Relaxed structures from a DFT study of Co at the Σ13 (31-40)[0001] symmetric tilt grain boundary in hcp Ru

They can include metastable forms and reference structures, such as a clean host or a free molecule. Learned potentials proposed many of the starting structures, and made any amorphous part.

A periodic cell (CoRu143, net moment 1.7 μB), relaxed in r2SCAN with the first 24 atoms held:
144
Lattice="8.5247 0 0 4.2623 9.7498 0 0 0 23.9904" pbc="T T T"
Ru 3.197 2.252 0.565
Ru 7.459 2.252 0.565
Ru 5.328 8.077 0.669
Ru 9.591 8.077 0.669
Ru 7.459 9.561 0.87
Ru 11.722 9.561 0.87
Ru 5.328 5.434 0.982
Ru 9.591 5.434 0.982
Ru 3.197 6.902 1.822
Ru 7.459 6.902 1.822
Ru 5.328 2.799 1.96
Ru 9.591 2.799 1.96
Ru 5.328 7.674 22.031
Ru 9.591 7.674 22.031
Ru 3.197 2.027 22.169
Ru 7.459 2.027 22.169
Ru 1.066 0.559 23.008
Ru 5.328 0.559 23.008
Ru 3.197 4.686 23.12
Ru 7.459 4.686 23.12
Ru 5.328 3.202 23.321
Ru 9.591 3.202 23.321
Ru 3.197 7.127 23.426
Ru 7.459 7.127 23.426
Ru 3.197 4.311 2.223
Ru 7.46 4.311 2.223
Ru 1.066 0.187 2.486
Ru 5.328 0.187 2.487
Ru 3.197 1.632 3.043
Ru 7.461 1.632 3.043
Ru 5.328 7.279 3.241
Ru 9.591 7.278 3.242
Ru 7.46 8.787 3.583
Ru 11.722 8.787 3.583
Ru 5.329 4.675 3.752
Ru 9.591 4.675 3.754
Ru 3.197 6.141 4.327
Ru 7.461 6.141 4.327
Ru 1.066 2.039 4.54
Ru 5.329 2.039 4.536
Ru 3.196 3.543 4.873
Ru 7.462 3.542 4.872
Ru 5.329 9.178 5.084
Ru 9.592 9.178 5.085
Ru 3.196 0.91 5.631
Ru 7.461 0.91 5.631
Ru 5.329 6.541 5.827
Ru 9.591 6.539 5.831
Ru 7.46 8.048 6.185
Ru 11.724 8.048 6.185
Ru 5.33 3.931 6.382
Ru 9.592 3.928 6.397
Ru 3.197 5.409 6.93
Ru 7.46 5.409 6.93
Ru 5.329 1.3 7.144
Ru 1.067 1.296 7.153
Ru 3.195 2.803 7.477
Ru 7.464 2.803 7.477
Ru 9.592 8.449 7.685
Ru 5.329 8.453 7.686
Ru 3.2 0.168 8.258
Ru 7.459 0.168 8.258
Ru 5.329 5.796 8.433
Ru 9.592 5.783 8.442
Ru 3.196 7.305 8.767
Ru 7.463 7.305 8.767
Ru 5.329 3.217 8.959
Ru 9.592 3.201 9.007
Ru 3.188 4.65 9.546
Ru 7.472 4.65 9.546
Ru 1.067 0.51 9.789
Ru 5.33 0.535 9.784
Ru 3.203 2.045 10.058
Ru 7.457 2.045 10.058
Ru 5.33 7.688 10.173
Ru 9.592 7.682 10.176
Ru 7.47 9.159 11.035
Ru 11.713 9.159 11.035
Ru 9.592 4.971 11.211
Ru 5.33 5.063 11.161
Ru 3.183 6.527 11.334
Ru 7.474 6.527 11.334
Co 9.592 2.453 11.392
Ru 5.33 2.613 11.42
Ru 3.201 1.693 12.637
Ru 7.459 1.694 12.637
Ru 5.33 7.504 12.554
Ru 9.592 7.519 12.555
Ru 1.068 0.218 12.837
Ru 5.33 0.223 12.863
Ru 3.214 4.35 12.976
Ru 7.445 4.351 12.976
Ru 9.592 2.886 13.72
Ru 5.329 2.87 13.808
Ru 3.198 6.972 13.953
Ru 7.462 6.972 13.952
Ru 9.591 5.45 14.19
Ru 5.329 5.457 14.211
Ru 7.458 9.576 14.463
Ru 11.726 9.576 14.463
Ru 5.33 8.131 15.029
Ru 9.592 8.131 15.035
Ru 3.193 2.481 15.204
Ru 7.465 2.481 15.204
Ru 1.067 0.984 15.532
Ru 5.329 0.978 15.559
Ru 3.196 5.08 15.729
Ru 7.462 5.08 15.729
Ru 5.329 3.607 16.306
Ru 9.591 3.604 16.281
Ru 7.46 7.714 16.519
Ru 11.723 7.714 16.519
Ru 5.329 6.209 16.85
Ru 9.591 6.209 16.851
Ru 3.193 0.576 17.055
Ru 7.464 0.576 17.055
Ru 5.329 8.839 17.608
Ru 9.591 8.838 17.61
Ru 3.195 3.203 17.798
Ru 7.463 3.203 17.798
Ru 1.066 1.699 18.157
Ru 5.329 1.697 18.162
Ru 3.198 5.812 18.362
Ru 7.46 5.812 18.362
Ru 5.33 4.326 18.907
Ru 9.592 4.325 18.902
Ru 7.46 8.441 19.124
Ru 11.723 8.441 19.124
Ru 5.329 6.941 19.454
Ru 9.591 6.939 19.453
Ru 3.197 1.289 19.659
Ru 7.461 1.29 19.659
Ru 5.329 9.567 20.243
Ru 9.591 9.567 20.245
Ru 3.198 3.924 20.407
Ru 7.46 3.925 20.407
Ru 1.066 2.421 20.747
Ru 5.329 2.421 20.749
Ru 3.197 6.52 20.944
Ru 7.46 6.52 20.944
Ru 5.328 5.07 21.504
Ru 9.591 5.069 21.503
Ru 7.46 9.191 21.772
Ru 11.722 9.191 21.772

A periodic cell (CoRu143, net moment 1.8 μB), relaxed in r2SCAN with the first 24 atoms held:
144
Lattice="8.5247 0 0 4.2623 9.7498 0 0 0 23.9904" pbc="T T T"
Ru 3.197 2.252 0.565
Ru 7.459 2.252 0.565
Ru 5.328 8.077 0.669
Ru 9.591 8.077 0.669
Ru 7.459 9.561 0.87
Ru 11.722 9.561 0.87
Ru 5.328 5.434 0.982
Ru 9.591 5.434 0.982
Ru 3.197 6.902 1.822
Ru 7.459 6.902 1.822
Ru 5.328 2.799 1.96
Ru 9.591 2.799 1.96
Ru 5.328 7.674 22.031
Ru 9.591 7.674 22.031
Ru 3.197 2.027 22.169
Ru 7.459 2.027 22.169
Ru 1.066 0.559 23.008
Ru 5.328 0.559 23.008
Ru 3.197 4.686 23.12
Ru 7.459 4.686 23.12
Ru 5.328 3.202 23.321
Ru 9.591 3.202 23.321
Ru 3.197 7.127 23.426
Ru 7.459 7.127 23.426
Ru 3.197 4.312 2.219
Ru 7.459 4.312 2.218
Ru 1.066 0.189 2.487
Ru 5.328 0.19 2.487
Ru 3.198 1.636 3.045
Ru 7.459 1.636 3.045
Ru 5.328 7.285 3.239
Ru 9.591 7.285 3.24
Ru 7.461 8.79 3.585
Ru 11.722 8.791 3.585
Ru 5.329 4.68 3.747
Ru 9.591 4.681 3.746
Ru 3.198 6.149 4.325
Ru 7.46 6.149 4.325
Ru 1.066 2.048 4.536
Ru 5.329 2.046 4.536
Ru 3.196 3.551 4.869
Ru 7.462 3.551 4.869
Ru 5.329 9.187 5.084
Ru 9.592 9.184 5.091
Ru 3.197 0.917 5.627
Ru 7.46 0.917 5.627
Ru 5.329 6.552 5.826
Ru 9.591 6.555 5.825
Ru 7.462 8.058 6.185
Ru 11.722 8.058 6.185
Ru 5.33 3.944 6.382
Ru 9.592 3.953 6.39
Ru 3.197 5.428 6.922
Ru 7.461 5.429 6.922
Ru 1.067 1.302 7.141
Ru 5.329 1.3 7.143
Ru 3.199 2.808 7.467
Ru 7.46 2.808 7.467
Ru 5.33 8.457 7.685
Ru 9.592 8.452 7.699
Ru 3.199 0.175 8.27
Ru 7.46 0.175 8.27
Ru 5.329 5.816 8.416
Ru 9.592 5.808 8.425
Ru 7.471 7.325 8.79
Ru 11.714 7.325 8.79
Ru 5.329 3.209 8.958
Ru 9.592 3.216 8.955
Ru 3.207 4.666 9.51
Ru 7.453 4.666 9.51
Ru 5.33 0.521 9.803
Ru 1.068 0.561 9.806
Ru 3.201 2.066 10.043
Ru 7.459 2.066 10.043
Co 9.593 7.709 10.137
Ru 5.33 7.712 10.174
Ru 7.462 9.177 11.025
Ru 11.721 9.177 11.023
Ru 5.33 5.072 11.148
Ru 9.592 5.094 11.091
Ru 3.204 6.542 11.302
Ru 7.455 6.542 11.301
Ru 5.33 2.619 11.432
Ru 9.593 2.649 11.434
Ru 9.592 7.509 12.486
Ru 5.33 7.504 12.555
Ru 3.197 1.682 12.662
Ru 7.463 1.682 12.662
Ru 1.067 0.203 12.845
Ru 5.33 0.19 12.852
Ru 3.196 4.32 12.967
Ru 7.462 4.32 12.968
Ru 5.329 2.856 13.814
Ru 9.592 2.856 13.819
Ru 3.197 6.961 13.931
Ru 7.462 6.961 13.931
Ru 5.329 5.447 14.199
Ru 9.591 5.457 14.18
Ru 7.457 9.562 14.46
Ru 11.726 9.562 14.46
Ru 5.33 8.113 15.026
Ru 9.592 8.11 14.999
Ru 3.198 2.465 15.228
Ru 7.46 2.465 15.227
Ru 1.067 0.958 15.566
Ru 5.329 0.956 15.561
Ru 3.195 5.072 15.723
Ru 7.463 5.072 15.723
Ru 5.329 3.602 16.311
Ru 9.591 3.601 16.31
Ru 7.463 7.701 16.512
Ru 11.72 7.7 16.512
Ru 5.329 6.2 16.847
Ru 9.591 6.201 16.843
Ru 3.199 0.56 17.063
Ru 7.458 0.561 17.063
Ru 5.329 8.827 17.609
Ru 9.591 8.827 17.605
Ru 3.198 3.195 17.809
Ru 7.46 3.195 17.809
Ru 1.067 1.688 18.165
Ru 5.329 1.687 18.165
Ru 3.197 5.805 18.359
Ru 7.461 5.805 18.359
Ru 5.329 4.32 18.91
Ru 9.592 4.321 18.909
Ru 7.461 8.432 19.121
Ru 11.722 8.432 19.121
Ru 5.329 6.931 19.453
Ru 9.591 6.931 19.451
Ru 3.197 1.282 19.663
Ru 7.46 1.282 19.663
Ru 5.329 9.56 20.242
Ru 9.591 9.56 20.241
Ru 3.198 3.922 20.411
Ru 7.461 3.922 20.411
Ru 1.066 2.416 20.752
Ru 5.329 2.416 20.751
Ru 3.197 6.517 20.945
Ru 7.46 6.516 20.945
Ru 5.328 5.069 21.506
Ru 9.591 5.069 21.506
Ru 7.46 9.189 21.772
Ru 11.722 9.189 21.772

A periodic cell (CoRu143, net moment 1.4 μB), relaxed in r2SCAN with the first 24 atoms held:
144
Lattice="8.5247 0 0 4.2623 9.7498 0 0 0 23.9904" pbc="T T T"
Ru 3.197 2.252 0.565
Ru 7.459 2.252 0.565
Ru 5.328 8.077 0.669
Ru 9.591 8.077 0.669
Ru 7.459 9.561 0.87
Ru 11.722 9.561 0.87
Ru 5.328 5.434 0.982
Ru 9.591 5.434 0.982
Ru 3.197 6.902 1.822
Ru 7.459 6.902 1.822
Ru 5.328 2.799 1.96
Ru 9.591 2.799 1.96
Ru 5.328 7.674 22.031
Ru 9.591 7.674 22.031
Ru 3.197 2.027 22.169
Ru 7.459 2.027 22.169
Ru 1.066 0.559 23.008
Ru 5.328 0.559 23.008
Ru 3.197 4.686 23.12
Ru 7.459 4.686 23.12
Ru 5.328 3.202 23.321
Ru 9.591 3.202 23.321
Ru 3.197 7.127 23.426
Ru 7.459 7.127 23.426
Ru 3.197 4.312 2.217
Ru 7.459 4.312 2.217
Ru 1.065 0.189 2.485
Ru 5.33 0.19 2.485
Ru 3.197 1.638 3.043
Ru 7.46 1.635 3.043
Ru 5.329 7.287 3.237
Ru 9.59 7.287 3.237
Ru 7.46 8.794 3.579
Ru 11.722 8.789 3.591
Ru 5.329 4.684 3.745
Ru 9.591 4.684 3.745
Ru 3.198 6.154 4.325
Ru 7.46 6.152 4.324
Ru 1.066 2.052 4.533
Ru 5.329 2.052 4.533
Ru 3.198 3.562 4.872
Ru 7.46 3.555 4.864
Ru 5.329 9.19 5.08
Ru 9.592 9.19 5.079
Ru 3.197 0.923 5.624
Ru 7.46 0.918 5.625
Ru 5.329 6.555 5.821
Ru 9.591 6.556 5.821
Ru 7.461 8.063 6.178
Ru 11.723 8.056 6.193
Ru 5.332 3.942 6.377
Ru 9.589 3.942 6.377
Ru 3.197 5.432 6.924
Ru 7.46 5.427 6.921
Ru 1.064 1.312 7.135
Ru 5.332 1.312 7.135
Ru 3.198 2.814 7.465
Ru 7.46 2.804 7.47
Ru 5.331 8.457 7.682
Ru 9.59 8.457 7.682
Ru 3.198 0.19 8.247
Ru 7.46 0.169 8.271
Ru 5.322 5.841 8.419
Ru 9.599 5.84 8.42
Co 11.724 7.332 8.743
Ru 7.461 7.334 8.761
Ru 5.328 3.236 8.954
Ru 9.592 3.236 8.954
Ru 3.199 4.691 9.513
Ru 7.461 4.687 9.502
Ru 1.073 0.566 9.782
Ru 5.325 0.566 9.782
Ru 3.199 2.084 10.034
Ru 7.461 2.076 10.04
Ru 5.303 7.718 10.149
Ru 9.623 7.719 10.148
Ru 7.462 9.18 11.004
Ru 11.724 9.191 11.011
Ru 5.339 5.071 11.125
Ru 9.583 5.071 11.125
Ru 3.198 6.558 11.298
Ru 7.46 6.555 11.309
Ru 5.329 2.627 11.43
Ru 9.595 2.627 11.43
Ru 5.323 7.504 12.543
Ru 9.598 7.504 12.543
Ru 3.199 1.674 12.66
Ru 7.461 1.668 12.658
Ru 1.071 0.19 12.862
Ru 5.327 0.19 12.862
Ru 3.198 4.319 12.965
Ru 7.46 4.316 12.972
Ru 5.329 2.845 13.816
Ru 9.592 2.845 13.816
Ru 3.198 6.95 13.942
Ru 7.461 6.955 13.94
Ru 5.329 5.439 14.197
Ru 9.591 5.439 14.196
Ru 7.46 9.557 14.472
Ru 11.723 9.555 14.473
Ru 5.329 8.108 15.027
Ru 9.592 8.108 15.027
Ru 3.198 2.459 15.229
Ru 7.46 2.459 15.227
Ru 1.066 0.953 15.569
Ru 5.329 0.953 15.569
Ru 3.198 5.065 15.729
Ru 7.46 5.067 15.728
Ru 5.329 3.596 16.312
Ru 9.591 3.596 16.312
Ru 7.46 7.696 16.519
Ru 11.723 7.695 16.518
Ru 5.329 6.194 16.85
Ru 9.591 6.193 16.85
Ru 3.197 0.557 17.068
Ru 7.46 0.557 17.068
Ru 5.329 8.823 17.612
Ru 9.591 8.823 17.612
Ru 3.198 3.191 17.81
Ru 7.46 3.191 17.809
Ru 1.066 1.685 18.168
Ru 5.329 1.684 18.168
Ru 3.198 5.8 18.364
Ru 7.46 5.8 18.364
Ru 5.33 4.317 18.911
Ru 9.592 4.317 18.911
Ru 7.46 8.43 19.125
Ru 11.723 8.43 19.126
Ru 5.329 6.928 19.455
Ru 9.591 6.928 19.455
Ru 3.197 1.28 19.666
Ru 7.46 1.28 19.666
Ru 5.329 9.56 20.245
Ru 9.591 9.56 20.244
Ru 3.198 3.92 20.412
Ru 7.46 3.92 20.412
Ru 1.066 2.415 20.753
Ru 5.328 2.415 20.753
Ru 3.197 6.514 20.947
Ru 7.46 6.514 20.947
Ru 5.328 5.068 21.507
Ru 9.591 5.068 21.508
Ru 7.46 9.189 21.774
Ru 11.722 9.189 21.773

A periodic cell (CoRu143, net moment 1.3 μB), relaxed in r2SCAN with the first 24 atoms held:
144
Lattice="8.5247 0 0 4.2623 9.7498 0 0 0 23.9904" pbc="T T T"
Ru 3.197 2.252 0.565
Ru 7.459 2.252 0.565
Ru 5.328 8.077 0.669
Ru 9.591 8.077 0.669
Ru 7.459 9.561 0.87
Ru 11.722 9.561 0.87
Ru 5.328 5.434 0.982
Ru 9.591 5.434 0.982
Ru 3.197 6.902 1.822
Ru 7.459 6.902 1.822
Ru 5.328 2.799 1.96
Ru 9.591 2.799 1.96
Ru 5.328 7.674 22.031
Ru 9.591 7.674 22.031
Ru 3.197 2.027 22.169
Ru 7.459 2.027 22.169
Ru 1.066 0.559 23.008
Ru 5.328 0.559 23.008
Ru 3.197 4.686 23.12
Ru 7.459 4.686 23.12
Ru 5.328 3.202 23.321
Ru 9.591 3.202 23.321
Ru 3.197 7.127 23.426
Ru 7.459 7.127 23.426
Ru 3.197 4.312 2.22
Ru 7.459 4.313 2.218
Ru 1.066 0.189 2.485
Ru 5.328 0.189 2.484
Ru 3.198 1.636 3.043
Ru 7.46 1.635 3.042
Ru 5.328 7.284 3.238
Ru 9.591 7.284 3.238
Ru 7.46 8.79 3.581
Ru 11.722 8.79 3.581
Ru 5.328 4.679 3.749
Ru 9.592 4.679 3.749
Ru 3.197 6.147 4.326
Ru 7.46 6.15 4.325
Ru 1.066 2.048 4.534
Ru 5.329 2.048 4.534
Ru 3.198 3.547 4.877
Ru 7.46 3.551 4.866
Ru 5.329 9.187 5.081
Ru 9.592 9.187 5.081
Ru 3.197 0.922 5.628
Ru 7.46 0.919 5.626
Ru 5.327 6.553 5.824
Ru 9.592 6.553 5.824
Ru 7.46 8.066 6.189
Ru 11.723 8.061 6.183
Ru 5.329 3.942 6.378
Ru 9.593 3.942 6.378
Ru 3.198 5.416 6.928
Ru 7.46 5.423 6.921
Ru 1.067 1.31 7.139
Ru 5.328 1.31 7.139
Ru 3.198 2.809 7.485
Ru 7.46 2.815 7.467
Ru 5.326 8.456 7.68
Ru 9.595 8.456 7.68
Ru 3.198 0.183 8.255
Ru 7.46 0.178 8.261
Ru 5.327 5.814 8.423
Ru 9.593 5.814 8.423
Ru 3.198 7.31 8.766
Ru 7.461 7.321 8.758
Ru 5.336 3.217 8.967
Ru 9.584 3.217 8.967
Ru 3.199 4.654 9.548
Ru 7.461 4.678 9.52
Ru 1.078 0.57 9.781
Ru 5.319 0.57 9.781
Co 3.199 2.041 10.017
Ru 7.461 2.069 10.043
Ru 5.334 7.711 10.171
Ru 9.588 7.712 10.171
Ru 7.46 9.195 10.991
Ru 11.724 9.2 10.992
Ru 5.344 5.074 11.149
Ru 9.578 5.074 11.15
Ru 3.197 6.544 11.33
Ru 7.46 6.562 11.33
Ru 5.276 2.602 11.405
Ru 9.649 2.601 11.404
Ru 3.199 1.672 12.637
Ru 7.461 1.699 12.64
Ru 5.324 7.505 12.559
Ru 9.597 7.505 12.56
Ru 1.06 0.198 12.844
Ru 5.337 0.198 12.844
Ru 3.197 4.316 12.961
Ru 7.46 4.338 12.979
Ru 5.331 2.851 13.799
Ru 9.59 2.851 13.799
Ru 3.199 6.954 13.952
Ru 7.461 6.961 13.954
Ru 5.331 5.442 14.207
Ru 9.589 5.442 14.206
Ru 7.46 9.565 14.459
Ru 11.723 9.567 14.463
Ru 5.329 8.117 15.033
Ru 9.592 8.118 15.033
Ru 3.198 2.465 15.216
Ru 7.46 2.467 15.217
Ru 1.067 0.963 15.559
Ru 5.328 0.962 15.559
Ru 3.197 5.067 15.734
Ru 7.46 5.07 15.735
Ru 5.327 3.598 16.306
Ru 9.593 3.598 16.306
Ru 7.46 7.701 16.523
Ru 11.723 7.702 16.522
Ru 5.328 6.199 16.852
Ru 9.591 6.199 16.852
Ru 3.197 0.563 17.062
Ru 7.459 0.564 17.061
Ru 5.329 8.829 17.613
Ru 9.591 8.829 17.613
Ru 3.198 3.193 17.807
Ru 7.46 3.194 17.806
Ru 1.066 1.688 18.165
Ru 5.329 1.688 18.165
Ru 3.198 5.803 18.363
Ru 7.46 5.804 18.364
Ru 5.33 4.319 18.909
Ru 9.591 4.319 18.909
Ru 7.46 8.434 19.127
Ru 11.723 8.434 19.126
Ru 5.328 6.931 19.456
Ru 9.591 6.931 19.456
Ru 3.197 1.282 19.664
Ru 7.46 1.282 19.664
Ru 5.329 9.562 20.245
Ru 9.591 9.562 20.245
Ru 3.198 3.921 20.411
Ru 7.46 3.921 20.411
Ru 1.066 2.416 20.751
Ru 5.328 2.416 20.751
Ru 3.197 6.515 20.947
Ru 7.46 6.516 20.947
Ru 5.329 5.068 21.507
Ru 9.591 5.068 21.507
Ru 7.46 9.189 21.774
Ru 11.722 9.19 21.773

A periodic cell (CoRu143, net moment 1.4 μB), relaxed in r2SCAN with the first 24 atoms held:
144
Lattice="8.5247 0 0 4.2623 9.7498 0 0 0 23.9904" pbc="T T T"
Ru 3.197 2.252 0.565
Ru 7.459 2.252 0.565
Ru 5.328 8.077 0.669
Ru 9.591 8.077 0.669
Ru 7.459 9.561 0.87
Ru 11.722 9.561 0.87
Ru 5.328 5.434 0.982
Ru 9.591 5.434 0.982
Ru 3.197 6.902 1.822
Ru 7.459 6.902 1.822
Ru 5.328 2.799 1.96
Ru 9.591 2.799 1.96
Ru 5.328 7.674 22.031
Ru 9.591 7.674 22.031
Ru 3.197 2.027 22.169
Ru 7.459 2.027 22.169
Ru 1.066 0.559 23.008
Ru 5.328 0.559 23.008
Ru 3.197 4.686 23.12
Ru 7.459 4.686 23.12
Ru 5.328 3.202 23.321
Ru 9.591 3.202 23.321
Ru 3.197 7.127 23.426
Ru 7.459 7.127 23.426
Ru 3.196 4.313 2.222
Ru 7.461 4.313 2.222
Ru 1.066 0.19 2.482
Ru 5.329 0.189 2.483
Ru 3.197 1.635 3.042
Ru 7.46 1.635 3.042
Ru 5.328 7.286 3.238
Ru 9.591 7.283 3.236
Ru 7.459 8.792 3.582
Ru 11.723 8.792 3.582
Ru 5.329 4.681 3.749
Ru 9.591 4.678 3.759
Ru 3.199 6.15 4.322
Ru 7.459 6.149 4.323
Ru 1.066 2.049 4.533
Ru 5.329 2.047 4.533
Ru 3.197 3.55 4.866
Ru 7.461 3.55 4.866
Ru 5.329 9.195 5.089
Ru 9.592 9.188 5.082
Ru 3.197 0.922 5.621
Ru 7.461 0.922 5.622
Ru 5.328 6.55 5.821
Ru 9.591 6.548 5.822
Ru 7.461 8.056 6.179
Ru 11.723 8.056 6.179
Ru 5.33 3.937 6.38
Ru 9.592 3.938 6.388
Ru 3.2 5.423 6.922
Ru 7.458 5.423 6.922
Ru 1.067 1.305 7.141
Ru 5.329 1.311 7.132
Ru 3.192 2.816 7.483
Ru 7.466 2.816 7.483
Ru 5.33 8.459 7.677
Ru 9.592 8.451 7.679
Ru 3.204 0.178 8.25
Ru 7.455 0.179 8.249
Ru 5.33 5.821 8.428
Ru 9.592 5.805 8.423
Ru 7.464 7.326 8.763
Ru 11.721 7.326 8.764
Co 9.592 3.241 8.922
Ru 5.329 3.229 8.951
Ru 3.189 4.658 9.504
Ru 7.471 4.658 9.504
Ru 1.067 0.57 9.764
Ru 5.33 0.559 9.782
Ru 3.199 2.075 10.016
Ru 7.462 2.075 10.016
Ru 5.331 7.731 10.172
Ru 9.593 7.711 10.173
Ru 7.461 9.188 11.016
Ru 11.724 9.188 11.017
Ru 5.33 5.056 11.114
Ru 9.593 5.073 11.141
Ru 3.202 6.54 11.322
Ru 7.455 6.54 11.322
Ru 5.331 2.62 11.426
Ru 9.593 2.667 11.38
Ru 3.191 1.68 12.648
Ru 7.469 1.68 12.648
Ru 5.329 7.497 12.557
Ru 9.591 7.498 12.557
Ru 1.068 0.195 12.851
Ru 5.33 0.198 12.854
Ru 3.205 4.323 12.979
Ru 7.452 4.323 12.979
Ru 5.329 2.844 13.812
Ru 9.592 2.842 13.793
Ru 3.199 6.951 13.95
Ru 7.461 6.951 13.95
Ru 5.329 5.437 14.212
Ru 9.591 5.435 14.204
Ru 7.46 9.559 14.465
Ru 11.723 9.56 14.465
Ru 5.33 8.112 15.031
Ru 9.592 8.113 15.031
Ru 3.196 2.46 15.221
Ru 7.463 2.46 15.221
Ru 1.066 0.956 15.561
Ru 5.328 0.955 15.565
Ru 3.196 5.064 15.734
Ru 7.461 5.064 15.734
Ru 5.329 3.595 16.311
Ru 9.591 3.593 16.305
Ru 7.461 7.697 16.522
Ru 11.722 7.697 16.521
Ru 5.328 6.195 16.852
Ru 9.591 6.194 16.852
Ru 3.196 0.559 17.065
Ru 7.46 0.559 17.065
Ru 5.329 8.825 17.612
Ru 9.591 8.825 17.614
Ru 3.197 3.191 17.807
Ru 7.461 3.19 17.807
Ru 1.066 1.685 18.166
Ru 5.329 1.685 18.167
Ru 3.198 5.801 18.365
Ru 7.46 5.801 18.365
Ru 5.329 4.317 18.91
Ru 9.592 4.317 18.91
Ru 7.46 8.431 19.126
Ru 11.723 8.431 19.126
Ru 5.329 6.929 19.457
Ru 9.591 6.929 19.456
Ru 3.197 1.28 19.665
Ru 7.46 1.28 19.665
Ru 5.329 9.56 20.244
Ru 9.591 9.56 20.244
Ru 3.198 3.92 20.412
Ru 7.46 3.92 20.412
Ru 1.066 2.415 20.752
Ru 5.328 2.414 20.752
Ru 3.197 6.514 20.948
Ru 7.46 6.514 20.948
Ru 5.329 5.068 21.507
Ru 9.591 5.067 21.507
Ru 7.46 9.189 21.773
Ru 11.722 9.189 21.773

A periodic cell (CoRu143, net moment 1.9 μB), relaxed in r2SCAN with the first 24 atoms held:
144
Lattice="8.5247 0 0 4.2623 9.7498 0 0 0 23.9904" pbc="T T T"
Ru 3.197 2.252 0.565
Ru 7.459 2.252 0.565
Ru 5.328 8.077 0.669
Ru 9.591 8.077 0.669
Ru 7.459 9.561 0.87
Ru 11.722 9.561 0.87
Ru 5.328 5.434 0.982
Ru 9.591 5.434 0.982
Ru 3.197 6.902 1.822
Ru 7.459 6.902 1.822
Ru 5.328 2.799 1.96
Ru 9.591 2.799 1.96
Ru 5.328 7.674 22.031
Ru 9.591 7.674 22.031
Ru 3.197 2.027 22.169
Ru 7.459 2.027 22.169
Ru 1.066 0.559 23.008
Ru 5.328 0.559 23.008
Ru 3.197 4.686 23.12
Ru 7.459 4.686 23.12
Ru 5.328 3.202 23.321
Ru 9.591 3.202 23.321
Ru 3.197 7.127 23.426
Ru 7.459 7.127 23.426
Ru 3.197 4.312 2.217
Ru 7.459 4.312 2.217
Ru 1.066 0.19 2.483
Ru 5.328 0.189 2.484
Ru 3.198 1.634 3.041
Ru 7.46 1.633 3.041
Ru 5.328 7.281 3.237
Ru 9.591 7.283 3.237
Ru 7.46 8.79 3.578
Ru 11.722 8.79 3.578
Ru 5.329 4.68 3.746
Ru 9.591 4.68 3.743
Ru 3.197 6.148 4.327
Ru 7.461 6.148 4.327
Ru 1.066 2.045 4.532
Ru 5.329 2.046 4.532
Ru 3.198 3.549 4.862
Ru 7.46 3.549 4.862
Ru 5.329 9.184 5.077
Ru 9.592 9.183 5.079
Ru 3.198 0.917 5.624
Ru 7.459 0.917 5.624
Ru 5.329 6.55 5.826
Ru 9.591 6.549 5.831
Ru 7.458 8.055 6.181
Ru 11.726 8.055 6.181
Ru 5.33 3.94 6.375
Ru 9.592 3.943 6.374
Ru 3.201 5.419 6.923
Ru 7.457 5.418 6.923
Ru 1.067 1.311 7.133
Ru 5.329 1.307 7.139
Ru 3.199 2.812 7.463
Ru 7.46 2.811 7.463
Ru 5.329 8.461 7.683
Ru 9.592 8.46 7.676
Ru 3.198 0.175 8.254
Ru 7.46 0.176 8.254
Ru 5.329 5.804 8.43
Ru 9.592 5.814 8.414
Ru 3.202 7.321 8.762
Ru 7.458 7.321 8.762
Ru 9.591 3.217 8.937
Ru 5.329 3.22 8.96
Ru 3.193 4.664 9.565
Ru 7.466 4.664 9.565
Ru 5.33 0.542 9.779
Ru 1.067 0.558 9.796
Ru 3.199 2.057 10.031
Ru 7.462 2.057 10.031
Ru 5.33 7.705 10.174
Ru 9.593 7.701 10.175
Ru 7.463 9.193 11.022
Ru 11.722 9.194 11.022
Co 9.593 5.112 11.063
Ru 5.33 5.083 11.173
Ru 3.197 6.545 11.335
Ru 7.46 6.545 11.335
Ru 5.33 2.616 11.423
Ru 9.593 2.682 11.415
Ru 9.591 7.518 12.549
Ru 5.329 7.518 12.563
Ru 3.195 1.695 12.66
Ru 7.465 1.695 12.66
Ru 1.068 0.232 12.831
Ru 5.33 0.212 12.858
Ru 3.196 4.321 12.938
Ru 7.461 4.321 12.937
Ru 5.329 2.867 13.81
Ru 9.592 2.872 13.808
Ru 3.198 6.959 13.952
Ru 7.461 6.959 13.952
Ru 5.329 5.447 14.203
Ru 9.591 5.456 14.221
Ru 7.46 9.569 14.462
Ru 11.724 9.569 14.462
Ru 5.33 8.123 15.033
Ru 9.592 8.124 15.036
Ru 3.198 2.472 15.229
Ru 7.461 2.472 15.229
Ru 1.066 0.968 15.562
Ru 5.329 0.968 15.563
Ru 3.2 5.073 15.738
Ru 7.457 5.073 15.738
Ru 5.329 3.604 16.316
Ru 9.591 3.606 16.314
Ru 7.458 7.708 16.525
Ru 11.725 7.708 16.525
Ru 9.591 6.204 16.846
Ru 5.328 6.205 16.852
Ru 3.197 0.567 17.064
Ru 7.46 0.567 17.065
Ru 5.329 8.834 17.618
Ru 9.591 8.832 17.615
Ru 3.198 3.197 17.812
Ru 7.46 3.197 17.812
Ru 1.066 1.692 18.167
Ru 5.329 1.692 18.168
Ru 3.198 5.807 18.362
Ru 7.46 5.807 18.362
Ru 5.329 4.322 18.913
Ru 9.592 4.322 18.913
Ru 7.461 8.436 19.128
Ru 11.722 8.436 19.128
Ru 5.329 6.934 19.457
Ru 9.591 6.934 19.457
Ru 3.197 1.284 19.665
Ru 7.46 1.284 19.665
Ru 5.329 9.563 20.246
Ru 9.591 9.563 20.245
Ru 3.198 3.923 20.414
Ru 7.46 3.923 20.414
Ru 1.066 2.418 20.753
Ru 5.329 2.418 20.752
Ru 3.197 6.517 20.947
Ru 7.46 6.517 20.947
Ru 5.329 5.07 21.508
Ru 9.591 5.07 21.509
Ru 7.46 9.19 21.774
Ru 11.722 9.19 21.774
